Relaxed structures: P21/m HfTe3(001) on C2/m Ga2O3(100)

3 cells of HfTe3(001) on 4 of Ga2O3(100), with [100] along [010]; the film is strained by +3.0% and −1.5% in the plane and +0.2% along its normal. The learned potential PET-MAD placed the film on the substrate, for up to three pairs of terminations. DFT then relaxed up to 6 Å on each side of the interface, with the rest of the substrate held and the rest of the film rigid, and the same atoms of each slab alone.

The strained slab of P21/m HfTe3(001) alone (12 Hf and 36 Te atoms), relaxed in r2SCAN+rVV10:
48
Lattice="6.0793 0 0 0 11.6139 0 0 0 30.24" pbc="T T F"
Te 1.649 1.536 6.742
Te 4.417 1.541 6.734
Te 1.649 5.407 6.742
Te 4.416 5.412 6.734
Te 1.648 9.279 6.743
Te 4.416 9.283 6.733
Hf 3.037 3.474 8.456
Hf 3.037 7.345 8.456
Hf 3.037 11.217 8.456
Te 6.069 3.474 9.542
Te 6.069 7.346 9.542
Te 6.069 11.217 9.542
Te 3.036 1.539 10.622
Te 3.036 5.41 10.622
Te 3.036 9.281 10.622
Hf 6.065 1.537 11.723
Hf 6.065 5.408 11.723
Hf 6.065 9.28 11.723
Te 1.427 3.436 13.376
Te 4.661 3.516 13.43
Te 1.427 7.307 13.376
Te 4.661 7.387 13.43
Te 1.427 11.179 13.376
Te 4.661 11.259 13.43
Te 2.981 1.51 16.788
Te 2.981 5.381 16.788
Te 2.981 9.252 16.788
Te 0.155 1.565 16.857
Te 0.155 5.437 16.857
Te 0.155 9.308 16.857
Hf 1.593 3.47 18.51
Hf 1.593 7.341 18.51
Hf 1.593 11.213 18.51
Te 4.615 3.478 19.619
Te 4.615 7.349 19.619
Te 4.615 11.22 19.619
Te 1.585 1.536 20.698
Te 1.585 5.407 20.698
Te 1.585 9.279 20.698
Hf 4.611 1.538 21.801
Hf 4.611 5.409 21.801
Hf 4.611 9.28 21.801
Te 3.211 3.481 23.506
Te 6.032 3.47 23.482
Te 6.032 7.341 23.482
Te 3.211 7.352 23.506
Te 3.211 11.224 23.506
Te 6.032 11.212 23.482
